Relaxed structures from a DFT study of the reaction SiH3Cl(g) → SiH3* + Cl* (dissociative adsorption; SiH3 goes to the C atom and Cl to the Si atom) at an atom of a step's edge and a top atom bonded to it (bare C and bare Si) on otherwise H-covered 4H-SiC(0001) with bilayer steps

They can include metastable forms and reference structures, such as a clean host or a free molecule. Learned potentials proposed many of the starting structures, and made any amorphous part.

A slab (C80ClH65Si81), relaxed in r2SCAN+rVV10 with the first 96 atoms held:
227
Lattice="12.2996 0 0 0 21.3035 0 0 0 22.5" pbc="T T F"
H 0 1.775 6
H 3.075 1.775 6
H 6.15 1.775 6
H 9.225 1.775 6
H 1.537 4.438 6
H 4.612 4.438 6
H 7.687 4.438 6
H 10.762 4.438 6
H 0 7.101 6
H 3.075 7.101 6
H 6.15 7.101 6
H 9.225 7.101 6
H 1.537 9.764 6
H 4.612 9.764 6
H 7.687 9.764 6
H 10.762 9.764 6
H 0 12.427 6
H 3.075 12.427 6
H 6.15 12.427 6
H 9.225 12.427 6
H 1.537 15.09 6
H 4.612 15.09 6
H 7.687 15.09 6
H 10.762 15.09 6
H 0 17.753 6
H 3.075 17.753 6
H 6.15 17.753 6
H 9.225 17.753 6
H 1.537 20.416 6
H 4.612 20.416 6
H 7.687 20.416 6
H 10.762 20.416 6
C 0 1.775 7.08
C 3.075 1.775 7.08
C 6.15 1.775 7.08
C 9.225 1.775 7.08
C 1.537 4.438 7.08
C 4.612 4.438 7.08
C 7.687 4.438 7.08
C 10.762 4.438 7.08
C 0 7.101 7.08
C 3.075 7.101 7.08
C 6.15 7.101 7.08
C 9.225 7.101 7.08
C 1.537 9.764 7.08
C 4.612 9.764 7.08
C 7.687 9.764 7.08
C 10.762 9.764 7.08
C 0 12.427 7.08
C 3.075 12.427 7.08
C 6.15 12.427 7.08
C 9.225 12.427 7.08
C 1.537 15.09 7.08
C 4.612 15.09 7.08
C 7.687 15.09 7.08
C 10.762 15.09 7.08
C 0 17.753 7.08
C 3.075 17.753 7.08
C 6.15 17.753 7.08
C 9.225 17.753 7.08
C 1.537 20.416 7.08
C 4.612 20.416 7.08
C 7.687 20.416 7.08
C 10.762 20.416 7.08
Si 0 0 7.707
Si 3.075 0 7.707
Si 6.15 0 7.707
Si 9.225 0 7.707
Si 1.537 2.663 7.707
Si 4.612 2.663 7.707
Si 7.687 2.663 7.707
Si 10.762 2.663 7.707
Si 0 5.326 7.707
Si 3.075 5.326 7.707
Si 6.15 5.326 7.707
Si 9.225 5.326 7.707
Si 1.537 7.989 7.707
Si 4.612 7.989 7.707
Si 7.687 7.989 7.707
Si 10.762 7.989 7.707
Si 0 10.652 7.707
Si 3.075 10.652 7.707
Si 6.15 10.652 7.707
Si 9.225 10.652 7.707
Si 1.537 13.315 7.707
Si 4.612 13.315 7.707
Si 7.687 13.315 7.707
Si 10.762 13.315 7.707
Si 0 15.978 7.707
Si 3.075 15.978 7.707
Si 6.15 15.978 7.707
Si 9.225 15.978 7.707
Si 1.537 18.641 7.707
Si 4.612 18.641 7.707
Si 7.687 18.641 7.707
Si 10.762 18.641 7.707
C 0 0.006 9.546
C 3.075 0.007 9.546
C 6.15 0.007 9.547
C 9.225 0.007 9.547
C 1.537 2.649 9.578
C 10.762 2.65 9.579
C 4.613 2.65 9.579
C 7.687 2.651 9.58
C 0 5.298 9.601
C 3.075 5.296 9.599
C 6.15 5.298 9.608
C 9.225 5.297 9.602
C 1.537 7.969 9.601
C 4.61 7.975 9.593
C 7.687 7.967 9.604
C 10.762 7.968 9.603
C -0.001 10.645 9.608
C 3.073 10.648 9.607
C 6.151 10.646 9.607
C 9.228 10.645 9.609
C 1.538 13.322 9.594
C 4.613 13.32 9.598
C 7.688 13.322 9.593
C 10.762 13.321 9.596
C 0 15.996 9.6
C 3.075 15.995 9.601
C 6.15 15.995 9.601
C 9.225 15.995 9.6
C 1.538 18.677 9.65
C 4.613 18.677 9.65
C 7.687 18.677 9.65
C 10.762 18.677 9.65
Si 0 1.756 10.172
Si 3.075 1.757 10.172
Si 6.15 1.757 10.172
Si 9.225 1.757 10.172
Si 1.538 4.401 10.23
Si 4.609 4.401 10.231
Si 7.689 4.401 10.233
Si 10.764 4.401 10.23
Si 0.003 7.068 10.233
Si 3.079 7.069 10.232
Si 6.139 7.071 10.221
Si 9.227 7.066 10.232
Si 1.542 9.747 10.243
Si 7.688 9.75 10.22
Si 10.766 9.745 10.243
Si 0.002 12.429 10.205
Si 3.075 12.426 10.217
Si 6.151 12.427 10.211
Si 9.224 12.432 10.204
Si 1.537 15.099 10.213
Si 4.613 15.098 10.214
Si 7.687 15.1 10.212
Si 10.762 15.101 10.213
Si 0 17.771 10.245
Si 3.075 17.771 10.244
Si 6.15 17.771 10.244
Si 9.225 17.772 10.244
Si 4.607 9.766 10.292
Si 1.538 20.496 10.257
Si 4.612 20.497 10.257
Si 7.687 20.496 10.257
Si 10.762 20.496 10.256
H -0.001 12.463 11.697
H 3.063 12.476 11.706
H 6.173 12.48 11.699
H 9.221 12.462 11.697
H 1.536 15.094 11.704
H 4.614 15.097 11.705
H 7.688 15.091 11.704
H 10.762 15.094 11.704
H 0 17.736 11.737
H 3.075 17.736 11.736
H 6.15 17.736 11.736
H 9.224 17.737 11.736
C 0 1.587 12.048
C 3.075 1.589 12.048
C 6.15 1.59 12.049
C 9.225 1.588 12.049
C 1.535 4.292 12.117
C 4.613 4.296 12.119
C 7.69 4.294 12.122
C 10.763 4.295 12.118
C 0.001 6.994 12.121
C 3.067 6.989 12.116
C 9.227 6.992 12.122
C 1.542 9.637 12.114
C 7.687 9.634 12.114
C 10.762 9.636 12.12
C 4.605 9.663 12.123
C 6.158 6.993 12.152
Si 1.538 0.52 12.346
Si 4.612 0.521 12.347
Si 7.687 0.521 12.347
Si 10.763 0.518 12.346
Si 6.088 8.81 12.525
H 1.551 10.654 12.532
H 7.662 10.658 12.509
H 10.763 10.652 12.541
Si 0.001 3.363 12.719
Si 3.073 3.365 12.719
Si 6.149 3.365 12.721
Si 9.228 3.362 12.721
Si 1.54 6.088 12.731
Si 4.594 6.088 12.735
Si 7.7 6.082 12.742
Si 10.769 6.087 12.734
Si 0.011 8.773 12.748
Si 3.111 8.795 12.72
Si 9.229 8.766 12.746
H 1.538 21.203 13.698
H 4.613 21.205 13.699
H 7.687 21.205 13.699
H 10.762 21.2 13.697
H 6.067 11.795 13.875
H 9.227 3.349 14.211
H 12.298 3.349 14.21
H 3.076 3.351 14.209
H 6.149 3.353 14.211
H 1.536 6.091 14.223
H 4.6 6.086 14.227
H 7.705 6.091 14.235
H 10.762 6.096 14.226
H 3.061 8.74 14.215
H 0.001 8.776 14.239
H 9.218 8.777 14.237
H 3.819 11.008 14.668
Cl 6.063 9.035 14.919
Si 5.275 11.034 14.85
H 5.617 11.436 16.233

A slab (C80ClH65Si81), relaxed in r2SCAN+rVV10 with the first 96 atoms held:
227
Lattice="12.2996 0 0 0 21.3035 0 0 0 22.5" pbc="T T F"
H 0 1.775 6
H 3.075 1.775 6
H 6.15 1.775 6
H 9.225 1.775 6
H 1.537 4.438 6
H 4.612 4.438 6
H 7.687 4.438 6
H 10.762 4.438 6
H 0 7.101 6
H 3.075 7.101 6
H 6.15 7.101 6
H 9.225 7.101 6
H 1.537 9.764 6
H 4.612 9.764 6
H 7.687 9.764 6
H 10.762 9.764 6
H 0 12.427 6
H 3.075 12.427 6
H 6.15 12.427 6
H 9.225 12.427 6
H 1.537 15.09 6
H 4.612 15.09 6
H 7.687 15.09 6
H 10.762 15.09 6
H 0 17.753 6
H 3.075 17.753 6
H 6.15 17.753 6
H 9.225 17.753 6
H 1.537 20.416 6
H 4.612 20.416 6
H 7.687 20.416 6
H 10.762 20.416 6
C 0 1.775 7.08
C 3.075 1.775 7.08
C 6.15 1.775 7.08
C 9.225 1.775 7.08
C 1.537 4.438 7.08
C 4.612 4.438 7.08
C 7.687 4.438 7.08
C 10.762 4.438 7.08
C 0 7.101 7.08
C 3.075 7.101 7.08
C 6.15 7.101 7.08
C 9.225 7.101 7.08
C 1.537 9.764 7.08
C 4.612 9.764 7.08
C 7.687 9.764 7.08
C 10.762 9.764 7.08
C 0 12.427 7.08
C 3.075 12.427 7.08
C 6.15 12.427 7.08
C 9.225 12.427 7.08
C 1.537 15.09 7.08
C 4.612 15.09 7.08
C 7.687 15.09 7.08
C 10.762 15.09 7.08
C 0 17.753 7.08
C 3.075 17.753 7.08
C 6.15 17.753 7.08
C 9.225 17.753 7.08
C 1.537 20.416 7.08
C 4.612 20.416 7.08
C 7.687 20.416 7.08
C 10.762 20.416 7.08
Si 0 0 7.707
Si 3.075 0 7.707
Si 6.15 0 7.707
Si 9.225 0 7.707
Si 1.537 2.663 7.707
Si 4.612 2.663 7.707
Si 7.687 2.663 7.707
Si 10.762 2.663 7.707
Si 0 5.326 7.707
Si 3.075 5.326 7.707
Si 6.15 5.326 7.707
Si 9.225 5.326 7.707
Si 1.537 7.989 7.707
Si 4.612 7.989 7.707
Si 7.687 7.989 7.707
Si 10.762 7.989 7.707
Si 0 10.652 7.707
Si 3.075 10.652 7.707
Si 6.15 10.652 7.707
Si 9.225 10.652 7.707
Si 1.537 13.315 7.707
Si 4.612 13.315 7.707
Si 7.687 13.315 7.707
Si 10.762 13.315 7.707
Si 0 15.978 7.707
Si 3.075 15.978 7.707
Si 6.15 15.978 7.707
Si 9.225 15.978 7.707
Si 1.537 18.641 7.707
Si 4.612 18.641 7.707
Si 7.687 18.641 7.707
Si 10.762 18.641 7.707
C 0 0.006 9.546
C 3.075 0.007 9.546
C 6.15 0.007 9.547
C 9.225 0.007 9.546
C 1.537 2.649 9.578
C 10.762 2.65 9.579
C 4.613 2.65 9.579
C 7.687 2.651 9.579
C 0 5.297 9.601
C 3.074 5.297 9.601
C 6.15 5.297 9.607
C 9.225 5.298 9.602
C 1.537 7.969 9.602
C 4.61 7.973 9.589
C 7.687 7.968 9.605
C 10.762 7.969 9.603
C 0 10.645 9.608
C 3.073 10.647 9.606
C 6.153 10.647 9.607
C 9.229 10.646 9.609
C 1.538 13.322 9.593
C 4.613 13.319 9.598
C 7.688 13.322 9.593
C 10.763 13.321 9.595
C 0 15.995 9.6
C 3.075 15.995 9.6
C 6.15 15.995 9.6
C 9.225 15.996 9.6
C 1.538 18.677 9.65
C 4.613 18.677 9.65
C 7.687 18.677 9.65
C 10.762 18.677 9.649
Si 0 1.757 10.172
Si 3.075 1.757 10.171
Si 6.149 1.757 10.172
Si 9.225 1.757 10.172
Si 1.538 4.401 10.23
Si 4.608 4.401 10.23
Si 7.689 4.401 10.232
Si 10.764 4.401 10.23
Si 0.003 7.068 10.233
Si 3.079 7.071 10.234
Si 6.138 7.071 10.219
Si 9.227 7.067 10.232
Si 1.542 9.748 10.242
Si 10.767 9.746 10.242
Si 7.689 9.751 10.222
Si 0.002 12.429 10.204
Si 3.075 12.425 10.218
Si 6.15 12.427 10.216
Si 9.224 12.433 10.204
Si 1.538 15.098 10.212
Si 4.612 15.098 10.214
Si 7.687 15.1 10.212
Si 10.763 15.101 10.213
Si 0 17.772 10.244
Si 3.075 17.771 10.244
Si 6.15 17.771 10.244
Si 9.225 17.772 10.244
Si 4.61 9.763 10.287
Si 1.538 20.496 10.256
Si 4.613 20.497 10.257
Si 7.687 20.497 10.257
Si 10.762 20.496 10.256
H -0.001 12.464 11.697
H 3.059 12.476 11.706
H 6.171 12.476 11.705
H 9.223 12.462 11.698
H 1.537 15.094 11.703
H 4.612 15.098 11.705
H 7.688 15.093 11.703
H 10.762 15.094 11.704
H 0 17.737 11.736
H 3.075 17.737 11.736
H 6.15 17.737 11.736
H 9.225 17.737 11.736
C -0.001 1.587 12.048
C 3.075 1.589 12.048
C 6.15 1.59 12.049
C 9.225 1.588 12.048
C 1.535 4.292 12.118
C 4.613 4.296 12.117
C 7.689 4.294 12.121
C 10.763 4.295 12.118
C 0 6.994 12.121
C 3.066 6.992 12.123
C 9.227 6.993 12.122
C 1.542 9.639 12.115
C 7.688 9.637 12.121
C 10.763 9.637 12.12
C 4.605 9.656 12.109
C 6.157 6.992 12.15
Si 1.538 0.52 12.346
Si 4.612 0.521 12.346
Si 7.687 0.52 12.346
Si 10.762 0.518 12.346
Si 6.085 8.815 12.51
H 1.548 10.657 12.53
H 7.654 10.66 12.519
H 10.764 10.652 12.54
Si 0.001 3.362 12.719
Si 3.073 3.365 12.718
Si 6.148 3.365 12.719
Si 9.227 3.362 12.72
Si 1.538 6.088 12.733
Si 4.594 6.087 12.734
Si 7.7 6.082 12.74
Si 10.768 6.087 12.733
Si 0.011 8.773 12.747
Si 3.116 8.805 12.716
Si 9.231 8.767 12.746
H 1.538 21.203 13.698
H 4.613 21.204 13.698
H 7.687 21.204 13.698
H 10.761 21.201 13.698
H 12.297 3.349 14.21
H 3.076 3.352 14.209
H 6.148 3.354 14.21
H 9.227 3.35 14.211
H 1.53 6.089 14.225
H 4.601 6.077 14.226
H 7.706 6.086 14.233
H 10.761 6.096 14.225
H 0.002 8.776 14.239
H 3.083 8.783 14.217
H 9.228 8.777 14.238
H 4.69 11.22 14.388
Cl 6.146 8.783 15.014
Si 5.111 10.533 15.62
H 6.117 11.278 16.4
H 4.008 10.055 16.471

A slab (C80ClH65Si81), relaxed in r2SCAN+rVV10 with the first 96 atoms held:
227
Lattice="12.2996 0 0 0 21.3035 0 0 0 22.5" pbc="T T F"
H 0 1.775 6
H 3.075 1.775 6
H 6.15 1.775 6
H 9.225 1.775 6
H 1.537 4.438 6
H 4.612 4.438 6
H 7.687 4.438 6
H 10.762 4.438 6
H 0 7.101 6
H 3.075 7.101 6
H 6.15 7.101 6
H 9.225 7.101 6
H 1.537 9.764 6
H 4.612 9.764 6
H 7.687 9.764 6
H 10.762 9.764 6
H 0 12.427 6
H 3.075 12.427 6
H 6.15 12.427 6
H 9.225 12.427 6
H 1.537 15.09 6
H 4.612 15.09 6
H 7.687 15.09 6
H 10.762 15.09 6
H 0 17.753 6
H 3.075 17.753 6
H 6.15 17.753 6
H 9.225 17.753 6
H 1.537 20.416 6
H 4.612 20.416 6
H 7.687 20.416 6
H 10.762 20.416 6
C 0 1.775 7.08
C 3.075 1.775 7.08
C 6.15 1.775 7.08
C 9.225 1.775 7.08
C 1.537 4.438 7.08
C 4.612 4.438 7.08
C 7.687 4.438 7.08
C 10.762 4.438 7.08
C 0 7.101 7.08
C 3.075 7.101 7.08
C 6.15 7.101 7.08
C 9.225 7.101 7.08
C 1.537 9.764 7.08
C 4.612 9.764 7.08
C 7.687 9.764 7.08
C 10.762 9.764 7.08
C 0 12.427 7.08
C 3.075 12.427 7.08
C 6.15 12.427 7.08
C 9.225 12.427 7.08
C 1.537 15.09 7.08
C 4.612 15.09 7.08
C 7.687 15.09 7.08
C 10.762 15.09 7.08
C 0 17.753 7.08
C 3.075 17.753 7.08
C 6.15 17.753 7.08
C 9.225 17.753 7.08
C 1.537 20.416 7.08
C 4.612 20.416 7.08
C 7.687 20.416 7.08
C 10.762 20.416 7.08
Si 0 0 7.707
Si 3.075 0 7.707
Si 6.15 0 7.707
Si 9.225 0 7.707
Si 1.537 2.663 7.707
Si 4.612 2.663 7.707
Si 7.687 2.663 7.707
Si 10.762 2.663 7.707
Si 0 5.326 7.707
Si 3.075 5.326 7.707
Si 6.15 5.326 7.707
Si 9.225 5.326 7.707
Si 1.537 7.989 7.707
Si 4.612 7.989 7.707
Si 7.687 7.989 7.707
Si 10.762 7.989 7.707
Si 0 10.652 7.707
Si 3.075 10.652 7.707
Si 6.15 10.652 7.707
Si 9.225 10.652 7.707
Si 1.537 13.315 7.707
Si 4.612 13.315 7.707
Si 7.687 13.315 7.707
Si 10.762 13.315 7.707
Si 0 15.978 7.707
Si 3.075 15.978 7.707
Si 6.15 15.978 7.707
Si 9.225 15.978 7.707
Si 1.537 18.641 7.707
Si 4.612 18.641 7.707
Si 7.687 18.641 7.707
Si 10.762 18.641 7.707
C 0 0.006 9.546
C 3.075 0.007 9.547
C 6.15 0.007 9.547
C 9.225 0.007 9.547
C 1.537 2.649 9.579
C 10.762 2.65 9.579
C 4.613 2.65 9.58
C 7.687 2.651 9.58
C 0 5.297 9.602
C 3.074 5.297 9.601
C 6.15 5.295 9.606
C 9.225 5.297 9.603
C 1.537 7.969 9.602
C 4.609 7.974 9.59
C 7.687 7.967 9.602
C 10.762 7.969 9.604
C 0 10.644 9.61
C 3.073 10.648 9.608
C 6.153 10.647 9.607
C 9.23 10.646 9.609
C 1.537 13.322 9.593
C 4.613 13.319 9.598
C 7.688 13.322 9.593
C 10.763 13.321 9.596
C 0 15.996 9.6
C 3.075 15.995 9.6
C 6.15 15.995 9.6
C 9.225 15.996 9.6
C 1.538 18.677 9.65
C 4.613 18.677 9.65
C 7.687 18.677 9.65
C 10.762 18.677 9.65
Si 0 1.756 10.172
Si 3.074 1.757 10.172
Si 6.15 1.757 10.173
Si 9.225 1.757 10.172
Si 1.538 4.401 10.23
Si 4.608 4.401 10.231
Si 7.689 4.4 10.232
Si 10.764 4.401 10.23
Si 0.004 7.068 10.234
Si 3.078 7.07 10.234
Si 6.138 7.07 10.21
Si 9.227 7.066 10.231
Si 1.543 9.747 10.247
Si 10.767 9.746 10.245
Si 7.69 9.752 10.214
Si 0.003 12.43 10.206
Si 3.075 12.427 10.22
Si 6.151 12.429 10.219
Si 9.224 12.434 10.205
Si 1.538 15.098 10.213
Si 4.613 15.098 10.215
Si 7.687 15.1 10.213
Si 10.763 15.101 10.213
Si 0 17.771 10.244
Si 3.075 17.77 10.244
Si 6.15 17.77 10.244
Si 9.225 17.771 10.244
Si 4.609 9.767 10.289
Si 1.538 20.496 10.256
Si 4.613 20.496 10.257
Si 7.687 20.496 10.257
Si 10.762 20.496 10.256
H -0.001 12.464 11.698
H 3.058 12.477 11.706
H 6.173 12.474 11.706
H 9.223 12.46 11.698
H 1.536 15.094 11.703
H 4.613 15.099 11.705
H 7.689 15.093 11.703
H 10.762 15.094 11.704
H 0 17.737 11.736
H 3.075 17.737 11.736
H 6.15 17.737 11.736
H 9.225 17.737 11.736
C -0.001 1.586 12.048
C 3.075 1.589 12.048
C 6.15 1.59 12.049
C 9.225 1.587 12.049
C 1.535 4.291 12.118
C 4.613 4.297 12.121
C 7.69 4.294 12.122
C 10.762 4.294 12.119
C 0 6.993 12.122
C 3.066 6.99 12.12
C 6.158 6.987 12.14
C 9.227 6.993 12.123
C 1.543 9.636 12.12
C 7.69 9.637 12.112
C 10.762 9.636 12.126
C 4.604 9.654 12.117
Si 1.538 0.519 12.346
Si 4.612 0.52 12.346
Si 7.687 0.519 12.347
Si 10.762 0.517 12.346
Si 6.088 8.811 12.474
H 1.552 10.653 12.537
H 7.647 10.659 12.509
H 10.763 10.652 12.545
Si 0.001 3.362 12.719
Si 3.072 3.364 12.719
Si 6.149 3.364 12.721
Si 9.228 3.361 12.72
Si 1.539 6.087 12.732
Si 4.594 6.09 12.729
Si 7.7 6.082 12.737
Si 10.768 6.086 12.734
Si 3.116 8.801 12.729
Si 9.226 8.767 12.744
Si 0.012 8.772 12.751
H 1.538 21.204 13.699
H 4.613 21.205 13.699
H 7.687 21.205 13.699
H 10.761 21.202 13.699
H 9.227 3.35 14.211
H 12.297 3.349 14.21
H 3.074 3.351 14.21
H 6.15 3.353 14.212
H 1.534 6.089 14.225
H 4.617 6.104 14.225
H 7.695 6.097 14.231
H 10.759 6.096 14.226
H 0 8.77 14.243
H 3.088 8.753 14.224
H 9.194 8.776 14.239
H 6.194 8.612 14.353
Cl 6.902 11.239 15.299
Si 6.22 9.365 15.68
H 4.836 9.4 16.177
H 7.156 8.63 16.548
